Relaxed structures from a DFT study of a Si vacancy near the interface of SiO2 on 4H-SiC(11-20)

They can include metastable forms and reference structures, such as a clean host or a free molecule. Learned potentials proposed many of the starting structures, and made any amorphous part.

A periodic cell (C80H4O57Si105, charge +4), relaxed in r2SCAN:
246
Lattice="10.6618 0 0 0 10.0772 0 0.455 0.5969 26.1351" pbc="T T T"
C 8.12 2.091 0.513
Si 2.829 0.158 0.611
C 2.844 2.067 0.591
Si 6.356 7.588 0.621
C 6.458 9.483 0.553
Si 8.159 0.199 0.67
Si 1.033 2.623 0.749
Si 4.583 5.17 0.704
C 4.567 7.061 0.662
C 10.075 7.201 0.729
Si 6.355 2.696 0.757
C 0.948 4.517 0.776
C 6.345 4.566 0.812
Si 9.934 5.332 0.763
C 1.115 9.495 0.762
Si 1.196 7.645 0.881
Si 5.459 0.125 2.042
Si 9.027 2.713 2.105
Si 0.169 0.17 2.224
Si 3.701 2.661 2.179
C 3.702 4.546 2.243
C 7.294 7.082 2.198
Si 3.733 7.692 2.237
Si 9.081 7.744 2.208
C 3.722 9.594 2.232
C 9.043 9.632 2.207
C 0.125 2.048 2.261
C 5.476 1.981 2.276
C 9.035 4.601 2.269
Si 1.921 5.154 2.277
Si 7.254 5.17 2.3
C 2.002 7.025 2.377
Si 8.196 0.182 3.71
C 8.116 2.048 3.727
C 2.794 2.077 3.741
Si 6.408 7.684 3.704
Si 2.875 0.209 3.774
Si 6.331 2.586 3.809
Si 1.006 2.693 3.785
C 6.334 4.507 3.837
C 1.024 4.573 3.823
Si 4.583 5.184 3.782
Si 9.918 5.216 3.796
C 4.635 7.13 3.783
C 9.932 7.121 3.783
Si 1.063 7.725 3.82
C 1.083 9.619 3.789
Si 0.135 0.191 5.295
C 0.114 2.075 5.324
Si 3.648 2.672 5.299
Si 9.007 2.708 5.292
C 3.698 4.566 5.325
C 9.005 4.597 5.325
Si 1.923 5.223 5.336
Si 7.227 5.205 5.327
C 7.238 7.148 5.292
Si 9.029 7.737 5.304
Si 3.753 7.769 5.332
C 8.975 9.627 5.286
C 5.395 1.829 5.418
C 1.962 7.143 5.354
C 3.909 9.729 5.358
C 5.227 0.333 5.706
C 6.184 9.736 6.686
Si 8.062 0.229 6.796
C 8.111 2.101 6.839
C 9.906 7.13 6.847
Si 6.301 7.78 6.807
C 1.012 9.636 6.841
Si 2.777 0.218 6.886
C 2.762 2.091 6.854
Si 0.988 2.72 6.864
Si 6.339 2.684 6.88
C 1.01 4.606 6.871
C 6.328 4.578 6.858
Si 4.562 5.217 6.861
Si 9.898 5.235 6.856
C 4.569 7.11 6.863
Si 1.028 7.746 6.866
C 7.215 7.16 8.348
C 8.954 9.652 8.344
Si 5.399 0.22 8.41
Si 10.754 0.206 8.38
C 5.427 2.096 8.419
C 10.759 2.097 8.409
Si 3.649 2.727 8.389
Si 8.992 2.728 8.389
C 3.667 4.606 8.403
C 8.996 4.615 8.393
Si 1.892 5.239 8.409
Si 7.222 5.245 8.381
C 1.898 7.132 8.409
Si 3.669 7.744 8.393
Si 9.001 7.761 8.371
C 3.652 9.638 8.402
C 2.754 2.088 9.914
C 8.092 2.098 9.932
Si 6.327 2.731 9.939
C 6.338 4.614 9.937
Si 4.561 5.241 9.934
Si 9.892 5.247 9.924
C 4.569 7.13 9.917
C 9.891 7.141 9.917
Si 1.003 7.761 9.937
Si 6.342 7.753 9.91
C 6.324 9.645 9.908
C 0.972 9.654 9.931
Si 2.749 10.273 9.937
Si 8.099 10.28 9.912
Si 0.98 2.727 9.952
C 1.002 4.61 9.951
Si 3.633 2.721 11.431
C 7.258 7.133 11.443
Si 3.677 7.744 11.445
C 5.408 2.091 11.488
C 10.743 2.113 11.525
Si 8.976 2.731 11.465
C 3.672 4.598 11.474
C 9.011 4.611 11.468
Si 1.902 5.248 11.484
Si 7.243 5.243 11.46
C 1.905 7.139 11.47
Si 9.032 7.766 11.464
C 3.651 9.635 11.474
C 8.98 9.654 11.452
Si 5.415 10.273 11.461
Si 10.753 10.291 11.483
C 2.711 2.071 12.925
C 4.63 7.076 12.924
C 8.047 2.067 13.028
Si 6.318 2.731 12.977
C 6.35 4.588 13.032
Si 4.577 5.194 13.014
Si 9.931 5.269 12.99
C 9.933 7.151 13.014
Si 1.052 7.782 13.022
Si 6.377 7.751 12.969
C 6.293 9.647 12.991
C 0.975 9.658 13.02
Si 8.076 10.248 12.999
Si 2.737 10.272 12.999
Si 0.978 2.769 13.07
C 1.063 4.661 13.063
Si 3.496 2.661 14.442
Si 3.868 7.686 14.447
Si 8.953 2.769 14.477
C 9.026 4.642 14.496
Si 7.285 5.315 14.516
C 7.244 7.171 14.521
C 2.073 7.269 14.548
C 3.685 9.594 14.537
C 8.968 9.587 14.485
Si 10.682 10.25 14.534
C 10.702 2.069 14.603
C 3.711 4.53 14.61
Si 1.97 5.369 14.616
Si 9.01 7.726 14.553
Si 5.508 10.195 14.608
C 5.316 2.025 14.679
H 8.486 9.971 15.393
H 2.857 2.113 15.658
O 0.953 5.106 15.843
O 4.754 7.275 15.774
O 3.057 9.536 15.809
O 5.504 2.685 15.856
O 6.423 4.968 15.863
O 9.699 6.957 15.866
O 0.558 9.516 15.885
O 6.211 9.454 15.869
O 8.438 2.364 15.987
O 0.32 2.473 15.986
Si 4.948 4.337 16.032
Si 10.001 5.346 15.955
Si 6.309 7.804 16.032
Si 1.76 8.446 16.013
Si 9.671 2.823 16.987
O 9.589 4.446 17.24
O 1.679 7.614 17.361
O 4.322 4.582 17.458
O 6.962 7.441 17.453
O 9.694 2.055 18.357
Si 4.549 4.243 19.039
Si 1.759 7.777 18.986
Si 7.191 8.096 18.955
O 8.641 8.829 18.963
O 5.88 9.032 19.132
O 3.346 7.997 19.206
O 4.007 2.767 19.283
O 6.126 4.297 19.349
O 0.663 8.912 19.352
O 3.718 10.393 19.629
Si 9.315 2.078 19.939
O 3.748 5.286 19.934
O 1.415 6.454 19.854
Si 4.434 8.993 19.861
Si 9.86 9.175 20.002
O 7.76 2.414 20.144
O 1.711 1.972 20.242
O 7.212 7.062 20.182
Si 3.299 1.705 20.251
O 9.688 0.622 20.474
Si 6.884 3.666 20.643
O 10.163 3.173 20.759
Si 2.464 5.678 20.832
Si 0.994 2.949 21.312
O 7.758 4.823 21.332
O 1.74 4.375 21.434
O 9.756 8.342 21.374
O 4.636 8.605 21.414
Si 7.2 6.305 21.614
O 5.803 3.226 21.741
O 3.712 1.758 21.812
O 3.034 6.588 22.051
O 5.684 6.313 22.198
Si 4.439 7.33 22.386
Si 5.009 2.178 22.651
O 1.024 2.254 22.792
O 8.15 6.942 22.763
Si 9.028 8.296 22.802
O 5.921 0.891 22.953
O 8.033 9.528 23.122
Si 7.218 0.621 23.862
O 8.107 1.982 23.918
O 4.449 7.876 23.913
O 10.18 8.24 23.956
O 4.572 2.853 24.052
O 10.065 3.757 24.055
Si 0.876 3.097 24.152
O 2.239 3.989 24.353
O 7.59 4.512 24.435
Si 8.663 3.271 24.704
Si 3.663 3.643 25.098
O 6.511 10.423 25.341
O 7.455 7.378 25.448
Si 3.986 8.331 25.364
Si 10.349 8.95 25.377
O 4.332 5.071 25.532
Si 7.779 5.758 25.477
O 1.021 9.932 25.543
O 3.912 9.973 25.507
O 9.213 10.098 25.512
O 0.773 2.423 25.639
O 9.384 5.625 25.678
O 2.501 7.724 25.709
H 6.007 2.814 25.769
H 1.926 5.507 26.035

A periodic cell (C80H4O57Si105, net moment 2 μB), relaxed in r2SCAN:
246
Lattice="10.6618 0 0 0 10.0772 0 0.455 0.5969 26.1351" pbc="T T T"
Si 2.801 0.158 0.638
C 2.826 2.081 0.608
C 8.081 2.108 0.577
Si 4.565 5.189 0.742
C 4.547 7.079 0.672
Si 6.337 7.621 0.699
C 6.419 9.516 0.703
Si 8.11 0.209 0.767
Si 1.013 2.632 0.791
C 0.924 4.529 0.794
Si 9.91 5.349 0.806
C 10.041 7.221 0.761
C 1.073 9.516 0.781
Si 6.322 2.713 0.901
C 6.325 4.588 0.864
Si 1.168 7.67 0.9
Si 3.698 2.67 2.217
Si 9 2.725 2.176
C 3.677 9.614 2.205
Si 5.436 0.15 2.284
Si 0.122 0.174 2.261
C 0.102 2.056 2.281
C 3.682 4.552 2.257
C 9.019 4.618 2.293
Si 1.911 5.165 2.296
Si 7.241 5.217 2.347
C 7.269 7.107 2.251
Si 3.72 7.713 2.259
Si 9.043 7.77 2.259
C 8.989 9.656 2.288
C 5.457 2.036 2.427
C 1.986 7.034 2.378
C 2.772 2.058 3.734
Si 2.867 0.172 3.77
Si 8.092 0.195 3.831
C 8.124 2.083 3.771
Si 1.008 2.684 3.8
C 1.021 4.566 3.825
Si 4.578 5.206 3.792
Si 9.918 5.217 3.817
C 4.618 7.093 3.775
C 9.931 7.117 3.793
Si 1.051 7.727 3.83
Si 6.381 7.716 3.798
C 1.073 9.613 3.789
C 6.342 4.585 3.86
C 6.275 9.606 3.931
Si 6.334 2.702 4.021
Si 0.161 0.173 5.311
C 0.148 2.061 5.329
Si 3.661 2.731 5.253
Si 9.046 2.694 5.3
C 3.679 4.61 5.32
C 9.034 4.583 5.339
Si 1.915 5.221 5.34
Si 7.264 5.228 5.346
C 1.939 7.118 5.348
C 7.282 7.103 5.316
Si 3.731 7.72 5.307
Si 9.046 7.737 5.322
C 3.909 9.628 5.286
C 9.045 9.621 5.307
C 5.481 9.813 5.285
C 6.27 9.624 6.644
Si 6.417 2.728 6.706
Si 2.88 0.175 6.806
Si 8.104 0.175 6.789
C 2.823 2.067 6.81
C 8.166 2.062 6.831
Si 4.59 5.213 6.85
C 4.6 7.097 6.839
Si 6.367 7.722 6.821
C 1.078 9.625 6.827
Si 1.041 2.692 6.851
C 1.038 4.58 6.869
C 6.367 4.602 6.856
Si 9.929 5.215 6.861
C 9.939 7.111 6.852
Si 1.052 7.739 6.865
C 5.481 2.071 8.266
Si 3.706 2.694 8.338
C 9.008 9.623 8.34
Si 5.461 10.254 8.276
C 0.148 2.071 8.392
Si 9.033 2.692 8.374
C 3.704 4.579 8.38
C 9.034 4.582 8.384
Si 1.931 5.213 8.398
Si 7.259 5.216 8.384
C 1.937 7.108 8.393
C 7.265 7.115 8.363
Si 3.71 7.728 8.367
Si 9.038 7.737 8.373
C 3.701 9.616 8.362
Si 0.148 10.257 8.36
C 6.356 9.629 9.844
C 2.811 2.064 9.874
C 8.134 2.07 9.901
Si 1.034 2.695 9.933
Si 6.362 2.691 9.866
C 1.042 4.582 9.934
C 6.371 4.579 9.912
Si 4.597 5.209 9.914
Si 9.929 5.215 9.912
C 4.605 7.102 9.889
C 9.934 7.111 9.908
Si 1.044 7.736 9.921
Si 6.377 7.738 9.889
C 1.02 9.627 9.909
Si 2.803 10.249 9.893
Si 8.134 10.253 9.884
C 5.46 2.072 11.423
Si 3.683 2.685 11.408
Si 9.014 2.697 11.443
C 3.708 4.567 11.449
C 9.044 4.585 11.443
Si 7.266 5.212 11.446
C 7.288 7.112 11.421
Si 3.715 7.718 11.416
Si 9.059 7.741 11.443
C 3.688 9.608 11.431
C 9.014 9.628 11.427
Si 5.453 10.258 11.403
C 10.786 2.086 11.493
Si 1.941 5.216 11.469
C 1.94 7.11 11.451
Si 10.791 10.264 11.454
C 2.749 2.041 12.892
C 4.657 7.041 12.89
Si 6.391 7.745 12.934
C 6.313 9.636 12.948
C 8.095 2.053 12.975
Si 1.03 2.73 13.046
Si 6.342 2.692 12.998
C 1.091 4.628 13.04
C 6.388 4.575 13.002
Si 4.606 5.164 12.994
Si 9.959 5.237 12.96
C 9.961 7.12 12.99
Si 1.082 7.749 13.002
C 1.008 9.626 12.992
Si 2.775 10.238 12.969
Si 8.093 10.233 12.962
Si 3.578 2.598 14.419
Si 8.981 2.736 14.428
Si 3.865 7.685 14.389
C 8.995 9.565 14.446
C 5.365 2.042 14.529
C 9.044 4.616 14.467
Si 7.293 5.305 14.484
C 2.082 7.212 14.527
C 7.268 7.167 14.485
Si 9.027 7.709 14.514
C 3.728 9.527 14.463
Si 5.457 10.225 14.549
Si 10.705 10.224 14.496
C 10.729 2.043 14.571
C 3.734 4.502 14.582
Si 2 5.331 14.593
H 8.501 9.946 15.349
H 2.885 2.079 15.613
O 4.765 7.27 15.728
O 5.499 2.697 15.841
O 0.967 5.062 15.821
O 9.706 6.93 15.842
O 3.068 9.488 15.792
O 6.211 9.472 15.806
O 6.442 5.018 15.851
Si 10.02 5.319 15.906
O 0.566 9.474 15.85
O 8.459 2.341 15.951
O 0.346 2.436 15.981
Si 5 4.282 15.98
Si 6.303 7.825 15.961
Si 1.791 8.416 15.956
Si 9.691 2.807 16.931
O 9.604 4.428 17.209
O 4.372 4.593 17.423
O 6.946 7.493 17.42
O 1.658 7.628 17.351
O 9.692 2.068 18.333
Si 7.16 8.108 18.92
Si 4.547 4.29 18.994
Si 1.715 7.803 18.955
O 8.596 8.871 18.989
O 5.85 9.035 19.148
O 3.284 8.07 19.236
O 3.956 2.847 19.325
O 6.109 4.314 19.38
O 0.608 8.915 19.369
O 3.761 10.461 19.65
O 1.391 6.473 19.834
Si 9.323 2.122 19.903
O 3.755 5.367 19.876
Si 4.409 9.028 19.873
Si 9.816 9.215 20.022
O 7.771 2.457 20.136
O 7.194 7.062 20.147
Si 3.298 1.753 20.282
O 1.7 1.956 20.282
O 9.682 0.673 20.469
O 10.175 3.22 20.724
Si 6.875 3.683 20.66
Si 2.468 5.711 20.787
Si 0.989 2.977 21.316
O 7.735 4.853 21.35
O 1.774 4.387 21.384
O 9.693 8.428 21.419
O 4.602 8.643 21.429
Si 7.168 6.339 21.597
O 3.704 1.799 21.844
O 5.828 3.199 21.767
O 3.01 6.614 22.024
O 5.647 6.344 22.167
Si 4.406 7.361 22.396
Si 4.997 2.202 22.707
O 8.095 6.995 22.748
O 0.989 2.316 22.803
Si 8.96 8.355 22.851
O 5.861 0.901 23.061
O 7.951 9.562 23.2
O 4.406 7.882 23.922
Si 7.156 0.648 23.997
O 8.041 2.012 23.988
O 10.112 8.282 23.994
O 4.556 2.929 24.068
O 10.012 3.75 24.096
Si 0.841 3.129 24.191
O 2.215 4.012 24.361
O 7.562 4.544 24.484
Si 8.614 3.289 24.799
Si 3.633 3.672 25.147
Si 3.957 8.346 25.392
Si 10.288 8.978 25.434
Si 7.752 5.779 25.548
O 7.441 7.405 25.505
O 3.853 9.985 25.493
O 6.451 10.476 25.47
O 4.308 5.103 25.555
O 0.958 9.951 25.552
O 9.138 10.115 25.575
O 0.76 2.441 25.66
O 9.364 5.641 25.707
O 2.467 7.739 25.717
H 5.953 2.834 25.919
H 1.899 5.522 26.054

A periodic cell (C80H4O57Si105, charge -1, net moment 3 μB), relaxed in r2SCAN:
246
Lattice="10.6618 0 0 0 10.0772 0 0.455 0.5969 26.1351" pbc="T T T"
C 8.08 2.147 0.525
Si 2.767 0.185 0.618
C 2.794 2.109 0.578
C 6.391 9.549 0.624
Si 8.086 0.242 0.735
Si 4.551 5.222 0.719
C 4.53 7.11 0.653
Si 6.322 7.659 0.681
Si 0.99 2.664 0.774
Si 6.308 2.764 0.763
C 0.907 4.561 0.781
C 6.319 4.638 0.822
Si 9.896 5.385 0.799
C 10.017 7.256 0.755
C 1.044 9.547 0.763
Si 1.145 7.702 0.897
Si 8.993 2.761 2.15
Si 0.084 0.2 2.248
Si 5.408 0.186 2.167
C 5.436 2.068 2.231
Si 3.674 2.701 2.178
C 3.665 4.583 2.232
C 3.646 9.642 2.174
C 0.09 2.086 2.263
C 9.001 4.657 2.276
Si 1.893 5.192 2.291
Si 7.22 5.263 2.334
C 7.232 7.166 2.256
Si 3.7 7.739 2.251
Si 9.017 7.805 2.263
C 8.952 9.69 2.266
C 1.964 7.061 2.368
Si 2.794 0.2 3.73
C 2.766 2.085 3.718
C 8.114 2.117 3.725
Si 8.059 0.232 3.825
Si 0.992 2.708 3.797
Si 6.325 2.676 3.772
C 1.006 4.592 3.82
C 6.325 4.572 3.822
Si 4.566 5.216 3.782
Si 9.896 5.241 3.819
C 4.598 7.115 3.765
C 9.908 7.14 3.794
Si 1.031 7.747 3.833
Si 6.337 7.797 3.825
C 1.019 9.633 3.766
C 6.207 9.726 3.853
C 5.244 0.326 4.911
C 5.413 1.864 5.229
C 3.856 9.718 5.223
Si 0.116 0.186 5.318
C 0.121 2.076 5.324
Si 3.676 2.67 5.273
Si 9.004 2.702 5.306
C 3.696 4.566 5.308
C 9.008 4.595 5.334
Si 1.93 5.226 5.339
Si 7.225 5.223 5.344
C 1.956 7.142 5.342
C 7.236 7.125 5.324
Si 3.755 7.781 5.307
Si 9.004 7.757 5.331
C 8.995 9.642 5.314
Si 2.874 0.191 6.811
C 8.126 2.038 6.829
C 2.803 2.077 6.826
Si 6.336 2.583 6.827
C 6.342 4.52 6.841
Si 4.595 5.213 6.843
C 4.613 7.113 6.83
C 1.067 9.628 6.824
Si 1.023 2.694 6.859
C 1.032 4.587 6.864
Si 9.914 5.217 6.86
C 9.928 7.115 6.851
Si 1.048 7.742 6.866
Si 6.403 7.852 6.91
Si 8.04 10.172 6.901
Si 5.569 10.162 8.321
C 5.462 2.029 8.387
C 10.801 2.059 8.399
Si 3.704 2.678 8.369
Si 9.016 2.667 8.368
C 3.704 4.573 8.382
C 9.032 4.56 8.386
Si 1.932 5.21 8.398
Si 7.249 5.176 8.379
C 1.938 7.105 8.396
C 7.281 7.068 8.402
Si 3.722 7.731 8.358
Si 9.042 7.718 8.396
C 3.716 9.613 8.358
C 9.055 9.598 8.406
Si 0.16 10.242 8.381
C 8.134 2.046 9.921
C 2.802 2.051 9.898
Si 1.029 2.68 9.941
Si 6.351 2.659 9.919
C 1.044 4.567 9.939
C 6.371 4.552 9.93
Si 4.601 5.194 9.915
Si 9.928 5.195 9.916
C 4.611 7.089 9.895
C 9.948 7.088 9.929
Si 1.053 7.724 9.928
Si 6.392 7.71 9.915
C 1.043 9.615 9.931
C 6.387 9.59 9.944
Si 2.826 10.236 9.895
Si 8.15 10.227 9.922
Si 3.686 2.666 11.425
Si 3.726 7.702 11.42
C 3.701 9.591 11.45
Si 5.468 10.234 11.45
C 5.46 2.048 11.479
C 10.789 2.068 11.51
Si 9.016 2.674 11.453
C 3.712 4.55 11.458
C 9.05 4.562 11.455
Si 1.946 5.199 11.471
Si 7.272 5.189 11.456
C 1.95 7.093 11.462
C 7.3 7.084 11.454
Si 9.07 7.72 11.46
C 9.033 9.607 11.468
Si 10.806 10.244 11.47
C 2.752 2.022 12.913
C 4.667 7.023 12.902
C 8.099 2.033 12.994
Si 6.344 2.672 13.032
C 1.097 4.609 13.05
C 6.393 4.555 13.021
Si 4.613 5.146 12.998
Si 9.965 5.217 12.966
C 9.972 7.099 13.01
Si 1.091 7.731 13.009
Si 6.403 7.726 12.955
C 1.021 9.607 13.014
C 6.324 9.615 12.999
Si 2.787 10.218 12.982
Si 8.103 10.211 12.99
Si 1.034 2.711 13.058
Si 3.581 2.58 14.435
Si 8.986 2.718 14.437
Si 3.874 7.666 14.397
C 9.051 4.598 14.48
Si 7.3 5.286 14.495
C 7.278 7.147 14.51
C 2.091 7.193 14.537
Si 9.038 7.69 14.53
C 3.74 9.507 14.482
C 9.006 9.545 14.476
Si 10.715 10.205 14.51
C 5.369 2.025 14.569
C 10.732 2.024 14.588
C 3.738 4.485 14.589
Si 2.006 5.312 14.597
Si 5.468 10.206 14.583
H 8.518 9.921 15.383
H 2.882 2.072 15.632
O 4.771 7.247 15.741
O 0.976 5.041 15.831
O 3.075 9.466 15.811
O 5.482 2.682 15.886
O 6.449 4.994 15.865
Si 10.029 5.301 15.913
O 9.716 6.911 15.862
O 0.577 9.46 15.871
O 6.211 9.452 15.851
O 8.456 2.329 15.963
O 0.345 2.414 16.004
Si 4.999 4.274 15.985
Si 6.308 7.804 15.974
Si 1.797 8.397 15.957
Si 9.686 2.794 16.94
O 9.613 4.414 17.223
O 4.365 4.614 17.423
O 6.942 7.468 17.441
O 1.658 7.604 17.353
O 9.664 2.058 18.347
Si 1.716 7.801 18.948
Si 7.158 8.115 18.921
Si 4.551 4.297 18.985
O 8.597 8.875 18.986
O 5.851 9.05 19.144
O 3.289 8.063 19.229
O 3.966 2.847 19.305
O 6.117 4.322 19.363
O 0.614 8.922 19.358
O 3.74 10.458 19.621
O 1.391 6.478 19.836
Si 9.308 2.119 19.916
O 3.759 5.362 19.884
Si 4.405 9.035 19.858
Si 9.821 9.215 20.014
O 7.758 2.459 20.171
O 7.185 7.083 20.16
Si 3.292 1.756 20.253
O 1.695 1.971 20.258
O 9.677 0.669 20.479
O 10.168 3.219 20.725
Si 6.866 3.704 20.66
Si 2.469 5.714 20.787
Si 0.988 2.981 21.307
O 7.728 4.872 21.348
O 1.768 4.393 21.377
O 9.712 8.411 21.402
O 4.593 8.656 21.417
Si 7.161 6.358 21.606
O 3.7 1.795 21.813
O 5.785 3.258 21.751
O 3.006 6.622 22.021
O 5.641 6.364 22.177
Si 4.396 7.38 22.394
Si 4.982 2.226 22.679
O 8.091 7.021 22.749
O 0.996 2.321 22.793
Si 8.969 8.374 22.833
O 5.886 0.944 22.991
O 7.976 9.606 23.133
Si 7.177 0.688 23.936
O 8.056 2.057 23.931
O 4.383 7.912 23.913
O 4.512 2.931 24.037
O 10.019 3.797 24.04
O 10.108 8.304 23.983
Si 0.837 3.161 24.167
O 2.203 4.051 24.333
O 7.578 4.598 24.441
Si 8.625 3.333 24.757
Si 3.614 3.696 25.127
Si 3.935 8.378 25.386
Si 10.269 9.006 25.426
O 6.448 10.496 25.385
O 4.3 5.124 25.527
Si 7.755 5.828 25.52
O 7.444 7.455 25.483
O 0.935 9.982 25.531
O 3.829 10.018 25.469
O 9.12 10.146 25.541
O 0.735 2.482 25.635
H 6.005 2.942 25.719
O 9.366 5.677 25.684
O 2.444 7.773 25.707
H 1.886 5.556 26.045

A periodic cell (C80H4O57Si105, charge -2, net moment 2 μB), relaxed in r2SCAN:
246
Lattice="10.6618 0 0 0 10.0772 0 0.455 0.5969 26.1351" pbc="T T T"
C 8.108 2.086 0.533
C 6.378 9.512 0.471
C 2.834 2.07 0.605
Si 2.816 0.146 0.654
Si 8.088 0.17 0.709
Si 4.588 5.175 0.746
C 4.566 7.063 0.678
C 10.078 7.193 0.733
Si 6.355 7.627 0.659
Si 1.032 2.621 0.801
Si 6.327 2.678 0.81
C 0.944 4.513 0.8
C 6.342 4.559 0.847
Si 9.927 5.329 0.811
C 1.102 9.502 0.758
Si 1.197 7.657 0.897
Si 5.512 10.091 2.081
Si 0.136 0.151 2.243
Si 3.728 2.653 2.205
Si 9.013 2.685 2.174
C 7.303 7.088 2.189
Si 9.059 7.754 2.228
C 3.661 9.615 2.203
C 9.033 9.623 2.199
C 0.128 2.037 2.283
C 5.461 1.964 2.279
C 3.702 4.547 2.261
C 9.03 4.591 2.292
Si 1.932 5.16 2.308
Si 7.247 5.207 2.346
Si 3.753 7.726 2.282
C 2.003 7.027 2.384
C 8.128 2.011 3.742
Si 6.478 7.994 3.686
Si 2.879 0.184 3.774
C 2.804 2.068 3.76
Si 6.343 2.548 3.817
Si 1.019 2.678 3.81
C 1.03 4.564 3.838
Si 4.609 5.223 3.802
Si 9.915 5.208 3.818
C 4.669 7.14 3.795
C 9.932 7.113 3.793
Si 1.057 7.726 3.833
C 1.076 9.611 3.803
Si 8.019 10.092 3.752
C 6.343 4.502 3.852
Si 0.136 0.17 5.318
C 0.13 2.061 5.342
Si 3.687 2.667 5.316
Si 9.009 2.678 5.275
C 3.709 4.563 5.335
C 9.016 4.575 5.34
Si 1.942 5.221 5.343
Si 7.237 5.221 5.336
C 7.254 7.103 5.314
Si 9.013 7.74 5.318
Si 3.773 7.777 5.309
C 9.044 9.622 5.329
C 5.419 1.859 5.41
C 1.968 7.135 5.361
C 3.866 9.713 5.371
C 5.251 0.319 5.693
C 6.219 9.712 6.736
Si 8.082 0.194 6.786
C 8.117 2.08 6.845
Si 6.34 7.771 6.784
Si 2.809 0.191 6.861
C 2.778 2.078 6.866
Si 1.007 2.702 6.866
Si 6.334 2.671 6.871
C 1.024 4.592 6.88
C 6.34 4.562 6.872
Si 4.582 5.21 6.858
Si 9.905 5.221 6.854
C 4.588 7.105 6.861
C 9.928 7.112 6.862
Si 1.04 7.743 6.867
C 1.037 9.628 6.869
Si 5.439 0.191 8.381
C 5.444 2.078 8.429
C 10.773 2.082 8.418
Si 3.672 2.706 8.385
Si 8.998 2.706 8.379
C 3.683 4.592 8.408
C 9.009 4.597 8.398
Si 1.91 5.224 8.405
Si 7.233 5.232 8.375
C 1.919 7.118 8.415
C 7.232 7.146 8.365
Si 3.694 7.738 8.378
Si 9.013 7.748 8.368
C 3.676 9.626 8.409
C 8.972 9.636 8.367
Si 10.769 10.264 8.376
C 2.773 2.075 9.923
C 8.108 2.083 9.935
Si 6.334 2.709 9.945
C 6.354 4.6 9.942
Si 4.577 5.222 9.93
Si 9.903 5.226 9.918
C 4.586 7.114 9.916
C 9.909 7.123 9.925
Si 1.02 7.747 9.929
Si 6.359 7.748 9.904
C 0.991 9.639 9.94
C 6.335 9.634 9.928
Si 2.773 10.258 9.923
Si 8.109 10.264 9.909
Si 0.999 2.706 9.952
C 1.017 4.594 9.954
Si 3.655 2.698 11.443
C 7.271 7.124 11.449
Si 3.695 7.731 11.431
C 5.432 2.086 11.5
C 10.76 2.098 11.528
Si 8.991 2.71 11.463
C 3.686 4.58 11.475
C 9.024 4.598 11.466
Si 1.918 5.227 11.479
Si 7.248 5.228 11.463
C 1.918 7.122 11.47
Si 9.04 7.754 11.455
C 3.664 9.621 11.471
C 8.994 9.641 11.461
Si 5.431 10.27 11.457
Si 10.768 10.275 11.477
C 2.723 2.053 12.933
C 4.64 7.054 12.912
C 8.072 2.066 13.007
Si 6.318 2.707 13.046
C 6.368 4.59 13.03
Si 4.587 5.177 13.009
Si 9.938 5.249 12.973
C 9.943 7.132 13.012
Si 1.063 7.762 13.013
Si 6.375 7.757 12.953
C 0.986 9.638 13.024
C 6.294 9.648 12.998
Si 8.074 10.245 12.989
Si 2.753 10.25 12.998
Si 1.005 2.742 13.073
C 1.07 4.64 13.062
Si 3.849 7.698 14.405
Si 3.555 2.613 14.45
Si 8.96 2.749 14.451
C 9.025 4.629 14.489
Si 7.274 5.32 14.502
C 2.066 7.224 14.54
C 7.252 7.18 14.51
Si 9.011 7.721 14.531
C 3.711 9.54 14.491
C 8.976 9.576 14.478
Si 10.687 10.232 14.523
C 5.344 2.059 14.579
C 10.704 2.053 14.606
C 3.714 4.518 14.604
Si 1.979 5.343 14.605
Si 5.438 10.241 14.584
H 8.482 9.952 15.381
H 2.863 2.106 15.651
O 4.749 7.284 15.749
O 0.949 5.072 15.839
O 3.049 9.497 15.821
O 6.188 9.488 15.847
O 5.46 2.713 15.896
O 6.425 5.028 15.872
Si 10.003 5.331 15.921
O 9.69 6.943 15.864
O 0.549 9.477 15.88
O 0.314 2.443 16.023
O 8.426 2.364 15.976
Si 4.977 4.305 15.998
Si 6.287 7.84 15.977
Si 1.777 8.421 15.964
Si 9.654 2.826 16.96
O 9.585 4.449 17.232
O 1.672 7.606 17.347
O 4.348 4.635 17.439
O 6.934 7.514 17.436
O 9.625 2.093 18.365
Si 1.763 7.805 18.944
Si 7.175 8.146 18.923
Si 4.564 4.277 18.992
O 8.632 8.874 18.973
O 3.346 8.04 19.198
O 5.878 9.097 19.161
O 4.013 2.804 19.272
O 6.137 4.313 19.337
O 0.666 8.944 19.325
O 3.695 10.432 19.636
O 1.428 6.492 19.838
Si 9.3 2.115 19.947
O 3.759 5.309 19.913
Si 4.424 9.038 19.868
Si 9.871 9.206 19.996
O 7.193 7.093 20.137
O 7.75 2.444 20.22
Si 3.305 1.758 20.254
O 1.716 2.02 20.251
O 9.703 0.657 20.463
Si 6.867 3.718 20.663
O 10.167 3.208 20.751
Si 2.48 5.712 20.811
Si 0.993 2.988 21.332
O 7.755 4.887 21.311
O 1.736 4.42 21.406
O 9.815 8.364 21.36
O 4.604 8.653 21.421
Si 7.192 6.371 21.591
O 5.749 3.348 21.742
O 3.73 1.808 21.803
O 3.037 6.623 22.027
O 5.675 6.375 22.162
Si 4.427 7.38 22.413
Si 5.025 2.239 22.661
O 8.145 7.028 22.704
O 6.003 0.986 22.819
O 1.025 2.301 22.798
Si 9.055 8.36 22.792
O 8.093 9.632 22.979
Si 7.258 0.672 23.811
O 8.133 2.039 23.898
O 4.425 7.901 23.923
O 10.167 8.272 23.958
O 4.562 2.861 24.058
O 10.068 3.772 24.067
Si 0.881 3.127 24.194
O 2.264 3.993 24.338
O 7.608 4.545 24.448
Si 8.668 3.294 24.783
Si 3.668 3.64 25.158
O 6.498 10.358 25.18
O 7.432 7.372 25.446
Si 3.99 8.348 25.417
Si 10.315 8.962 25.421
O 4.342 5.076 25.541
Si 7.767 5.763 25.546
O 0.976 9.941 25.529
O 3.89 9.984 25.501
O 9.156 10.09 25.502
O 0.78 2.441 25.653
O 9.381 5.616 25.709
O 2.499 7.73 25.707
H 6.021 2.837 25.772
H 1.925 5.51 26.065
